Relaxed point defects in LaScCCl2 (P21/m)

Each is one defect in a periodic cell, named by the atoms that it adds and removes. Nearby atoms may have rearranged, and its site needn't be the most stable one. Unless it was free, the lattice is the bulk crystal's, which may come from another functional.

One Sc vacancy (C12Cl24La12Sc11, net moment 1 μB), relaxed in r2SCAN:
59
Lattice="-6.4649 0 -9.2039 0.2413 0 -18.4593 -13.0504 -11.1639 -9.1783" pbc="T T T"
Cl -18.018 -10.234 -29.566
La -13.494 -8.37 -29.177
C -8.013 -2.789 -27.686
C -10.922 -4.758 -27.62
C -14.3 -10.207 -27.488
Sc -8.972 -4.715 -26.467
Sc -15.517 -8.217 -26.397
La -12.191 -10.231 -26.198
La -12.128 -6.543 -26.171
Cl -16.445 -10.235 -24.843
Cl -9.713 -6.566 -24.739
Cl -13.633 -8.362 -24.478
Cl -7.017 -4.637 -24.547
Cl -7.052 -0.941 -24.511
Cl -12.072 -6.452 -21.567
Cl -5.484 -2.848 -21.595
Cl -9.249 -8.004 -21.485
Cl -2.663 -1.285 -21.493
Cl -15.96 -8.404 -21.441
Cl -9.306 -4.527 -21.411
La -7.02 -0.979 -20.058
La -13.606 -8.327 -20.036
La -6.939 -4.666 -19.936
Sc -3.54 -2.923 -19.671
Sc -16.756 -10.231 -19.633
Sc -10.12 -6.381 -19.647
C -14.732 -10.234 -18.576
C -8.127 -6.501 -18.465
C -8.091 -2.781 -18.533
C -11.047 -4.549 -18.389
C -11.105 -7.999 -18.268
C -4.54 -1.317 -18.295
La -12.203 -10.235 -17.351
Sc -15.66 -8.422 -17.265
Sc -9.09 -4.592 -17.238
Sc -2.478 -1.1 -17.216
La -5.757 -2.817 -16.954
La -12.332 -6.492 -16.934
Cl -16.481 -10.232 -15.486
Cl -13.623 -8.537 -15.474
Cl -9.905 -6.443 -15.466
Cl -3.323 -2.862 -15.489
Cl -7.039 -0.766 -15.498
Cl -7.139 -4.677 -15.312
Cl -12.242 -10.233 -12.297
Cl -12.196 -6.55 -12.291
Cl -5.616 -2.746 -12.315
Cl -2.911 -0.9 -12.259
Cl -9.421 -4.77 -12.181
La -7.056 -4.636 -10.703
La -7.143 -0.928 -10.732
Sc -10.273 -6.534 -10.404
Sc -3.69 -2.769 -10.427
C -8.206 -6.522 -9.307
C -11.171 -8.374 -9.155
C -4.594 -0.929 -9.178
Sc -2.611 -0.881 -8.085
La -5.781 -2.763 -7.728
Cl -3.365 -2.737 -6.301
